Relaxed structures from a DFT study of interstitial O in a stack of amorphous HfO2 between W(110) electrodes with 6.2 more O per nm²

They can include metastable forms and reference structures, such as a clean host or a free molecule. Learned potentials proposed many of the starting structures, and made any amorphous part.

A periodic cell (Hf52O119W80), relaxed in r2SCAN:
251
Lattice="10.3903 0 0 -0.9665 10.9352 0 -1.0394 0.0606 28.8357" pbc="T T T"
W 0.054 2.052 0.001
W 5.113 3.382 0.027
W 7.439 8.095 0.013
W 4.821 8.783 0.041
W 7.107 10.887 0.043
W 7.843 2.637 0.068
W 2.468 4.07 0.074
W -0.157 4.821 0.11
W 7.536 5.504 0.086
W 3.214 10.622 2.145
W 1.519 0.363 2.183
W 9.279 1.035 2.24
W 6.599 1.729 2.237
W 3.936 2.4 2.174
W 1.282 3.074 2.205
W 6.367 4.449 2.242
W 3.707 5.148 2.214
W 1.04 5.837 2.219
W 8.776 6.505 2.241
W 3.461 7.875 2.157
W 0.804 8.558 2.169
W 8.547 9.236 2.207
W 5.891 9.937 2.2
W 9.013 3.76 2.288
W 6.134 7.192 2.255
W 5.375 0.716 4.428
W 2.483 4.117 4.445
W 4.898 6.186 4.442
W 2.249 6.86 4.441
W 4.649 8.934 4.437
W 2.003 9.596 4.443
W 8.055 0.023 4.473
W 2.718 1.388 4.456
W 0.069 2.062 4.502
W 7.811 2.758 4.474
W 5.136 3.448 4.46
W -0.179 4.794 4.465
W 7.56 5.494 4.493
W -0.415 7.545 4.465
W 7.332 8.225 4.464
W -0.646 10.273 4.458
W 9.276 1.02 6.746
W 6.596 1.729 6.667
W 3.916 2.417 6.678
W 1.273 3.089 6.746
W 6.359 4.44 6.708
W 3.713 5.125 6.69
W 1.001 5.817 6.663
W 6.12 7.183 6.685
W 3.471 7.893 6.654
W 0.785 8.589 6.664
W 8.527 9.215 6.731
W 5.878 9.898 6.652
W 3.199 10.61 6.701
W 1.523 0.341 6.774
W 9.019 3.783 6.781
W 8.775 6.487 6.783
W 2.18 6.885 8.619
W 5.443 0.723 8.725
W 7.876 2.706 8.905
W 2.502 4.182 8.865
W 4.924 6.147 8.864
W -0.311 7.43 8.934
W 4.734 8.785 8.917
W -0.568 10.153 8.921
W 7.054 10.93 8.865
W 0.261 2.094 9.036
W 5.239 3.329 8.955
W 7.293 8.147 8.957
W 2.044 9.677 8.987
W 2.961 1.479 9.052
W 7.479 5.449 9.064
W -0.083 4.706 9.222
O 3.213 5.883 10.151
O 5.319 10.404 10.18
O 7.86 9.669 10.275
O 0.595 0.617 10.413
O 3.532 3.2 10.355
O 8.22 4.079 10.428
O 5.692 4.841 10.425
O 8.243 1.34 10.516
O 7.863 6.9 10.522
O 3.313 8.731 10.514
O 3.083 0.168 10.809
O 0.282 3.259 10.763
O 0.033 6.292 10.779
Hf 1.692 7.597 11.413
Hf 6.757 2.843 11.573
O -0.069 8.632 11.775
Hf 4 4.919 11.866
Hf 3.82 10.424 11.855
Hf 6.928 10.607 11.941
Hf 0.465 10.59 12.04
O 6.187 0.988 12.13
Hf 8.995 7.187 12.215
Hf -0.111 2.405 12.547
O 5.381 9.233 12.499
O 9.807 0.189 12.564
O 2.493 6.212 12.615
O 2.271 9.199 12.742
O 1.708 1.532 12.922
O 8.24 2.549 12.899
O 5.444 3.66 12.864
O 7.843 8.833 12.932
O 2.927 3.846 13.223
O 5.065 6.15 13.186
O -0.022 6.485 13.556
O 4.127 0.373 13.689
O 7.733 6.41 13.683
O -0.056 4.006 13.761
Hf 6.112 7.839 13.796
O 0.236 9.902 14.129
Hf 1.6 5.188 14.194
O 7.696 0.121 14.275
Hf 3.184 2.095 14.284
O -0.42 1.451 14.604
Hf 8.675 10.186 14.573
Hf 5.423 4.742 14.712
Hf 2.165 9.76 14.752
Hf 8.053 2.18 14.935
O 7.318 4.089 14.947
Hf 9.072 5.539 15.002
O 4.502 8.722 14.987
O 3.449 5.403 15.436
O 7.105 8.835 15.36
O 4.681 2.953 15.519
O 1.913 3.219 15.536
O 2.295 0.725 15.671
O 2.058 7.942 15.699
O 5.802 6.587 15.793
O 0.557 5.538 15.94
O -1.125 7.527 15.97
Hf 5.567 10.251 15.983
O 6.727 1.355 16.231
Hf 0.555 1.839 16.39
O 9.227 2.996 16.418
O 3.514 10.55 16.374
Hf 3.825 7.263 16.455
O 8.836 10.848 16.505
O 8.209 5.538 16.932
Hf 7.419 7.474 16.985
Hf 2.756 4.254 17.267
Hf 0.608 7.283 17.256
O 0.69 9.447 17.384
Hf 5.484 2.42 17.476
Hf 2.975 0.066 17.633
O 2.474 6.215 17.598
O 6.36 9.351 17.619
O 0.861 3.349 17.823
O 4.84 4.426 17.75
O 3.496 2.083 17.961
Hf 9.226 4.209 18.122
O 7.264 3.263 18.206
O 3.974 8.377 18.154
O 1.099 0.923 18.301
Hf -1.063 10.146 18.433
O 8.75 8.142 18.478
O -0.014 5.747 18.608
O 5.958 0.678 18.678
O 6.488 6.769 18.79
O 8.621 0.207 19.181
O 1.29 7.738 19.231
O 2.493 4.299 19.347
Hf 5.968 4.876 19.463
O 2.438 10.633 19.506
Hf 6.057 9.915 19.579
Hf 1.46 2.565 19.749
O -0.798 2.748 19.739
Hf 7.709 2.015 19.815
O 5.626 2.818 19.914
O 7.966 5.046 19.901
Hf 2.959 8.503 19.87
Hf 1.4 5.854 20.242
Hf 8.177 7.074 20.183
O -0.516 9.759 20.287
Hf 4.74 1.047 20.418
O 3.316 6.63 20.608
O 4.368 9.8 20.786
O 3.113 2.114 20.92
O -0.402 6.738 20.934
O 6.906 8.602 20.913
O 6.956 0.621 21.052
O 0.911 3.906 21.237
O 5.555 5.187 21.419
O 0.832 1.294 21.529
O 7.773 2.952 21.738
O 1.98 9.104 21.731
Hf 0.255 10.135 21.985
Hf -0.548 2.843 22.206
O 7.876 6.711 22.325
O 1.604 6.189 22.394
O 4.905 0.977 22.484
Hf 3.749 5.954 22.596
O 4.337 7.981 22.749
Hf 3.563 9.878 22.829
Hf 2.499 2.225 22.926
Hf 7.136 4.79 22.887
Hf -0.284 6.592 22.939
Hf 6.393 8.07 22.958
Hf 6.9 1.295 23.08
O -1.089 4.66 23.126
O -0.707 8.774 23.114
O 2.698 0.147 23.217
O 8.912 1.222 23.269
O 3.308 4.043 23.318
O 5.766 10.039 23.444
O 5.695 6.172 23.682
O 0.664 2.441 23.819
O 6.328 3.148 23.803
O 3.158 6.232 24.582
O 7.213 8.111 24.833
O -0.693 6.843 24.922
O 3.536 9.906 24.902
O 3.083 2.075 24.974
O 7.538 5.14 25.036
O -0.104 10.864 25.042
O 1.236 8.814 25.144
O 6.66 1.067 25.204
Hf -0.631 1.284 25.15
Hf -0.97 8.903 25.221
Hf 2.813 0.064 25.335
O 1.023 4.629 25.317
O 7.902 10.426 25.323
Hf 2.952 4.25 25.472
O 8.717 2.974 25.581
Hf 2.878 7.807 25.742
Hf 5.898 9.964 25.653
Hf 6.619 3.101 25.838
O 5.039 4.552 25.817
Hf -0.815 4.916 25.816
Hf 6.044 6.329 25.791
O 4.925 8.052 25.847
O 2.788 6.125 27.08
O 2.799 0.232 27.384
O -0.056 1.036 27.36
O 2.555 3.238 27.431
O -0.707 9.045 27.354
O 5.277 2.401 27.468
O 7.349 4.323 27.509
O -0.566 6.235 27.47
O 6.968 9.691 27.52
O 4.551 10.432 27.479
O -0.219 3.714 27.611
O 2.137 8.475 27.581
W 4.421 0.722 28.741
W 1.695 1.351 28.743
W 1.391 6.802 28.72
W -1.666 10.326 28.722
W 3.983 6.139 28.809
W -1.325 7.584 28.832
W 1.004 9.648 28.769
